Relaxed point defects in Ge5S8Te2 (I-4)

Each is one defect in a periodic cell, named by the atoms that it adds and removes. Nearby atoms may have rearranged, and its site needn't be the most stable one. Unless it was free, the lattice is the bulk crystal's, which may come from another functional.

One Ge vacancy (Ge19S32Te8), relaxed in r2SCAN:
59
Lattice="-6.596 -6.596 -4.6395 -6.596 -19.7879 -4.6395 -19.7879 -6.596 4.6395" pbc="T T T"
Ge -19.73 -26.36 -6.929
Te -11.709 -23.505 -6.837
S -21.56 -26.892 -5.762
S -17.894 -25.879 -5.768
S -13.797 -24.005 -5.753
S -15.156 -20.373 -5.776
S -11.178 -19.112 -5.698
S -8.282 -13.682 -5.689
Ge -9.087 -11.624 -4.905
Ge -22.214 -25.099 -4.601
Ge -14.516 -22.149 -4.613
Ge -19.751 -19.793 -4.616
Ge -11.891 -17.266 -4.624
Ge -6.612 -6.621 -4.613
S -6.029 -15.212 -3.68
S -10.826 -12.543 -3.56
S -24.039 -25.789 -3.479
S -20.401 -24.386 -3.475
Te -16.612 -23.034 -3.462
S -12.689 -21.637 -3.45
S -15.44 -13.784 -3.483
S -7.212 -11.189 -3.548
S -8.307 -7.483 -3.482
S -21.461 -20.626 -3.429
S -18.051 -18.951 -3.433
S -13.671 -17.944 -3.45
Te -9.782 -16.538 -3.391
S -28.755 -27.148 -3.31
S -4.859 -5.839 -3.349
Ge -18.535 -17.038 -2.35
Ge -7.745 -9.406 -2.402
Ge -20.958 -22.533 -2.343
Ge -26.344 -19.793 -2.293
Ge -10.43 -14.293 -2.314
Ge -29.112 -25.221 -2.21
Ge -15.902 -11.987 -2.24
Te -9.977 -9.999 -1.267
S -27.167 -24.703 -1.172
Te -23.156 -23.175 -1.176
S -24.444 -19.252 -1.2
Te -16.349 -16.388 -1.19
S -19.165 -22.064 -1.1
S -20.336 -17.491 -1.106
S -12.291 -14.882 -1.142
S -21.73 -13.844 -1.075
S -17.765 -12.518 -1.102
S -14.008 -11.479 -1.137
S -6.021 -8.855 -1.081
Ge -23.894 -21.025 -0.005
Ge -21.009 -15.671 0.029
Ge -18.475 -10.698 0.016
Ge -10.66 -7.905 0.025
S -19.199 -15 1.138
Te -23.138 -16.463 1.219
S -20.255 -11.34 1.197
Te -16.344 -9.975 1.233
S -12.486 -8.591 1.151
Ge -16.969 -7.791 2.408
S -18.848 -8.304 3.557
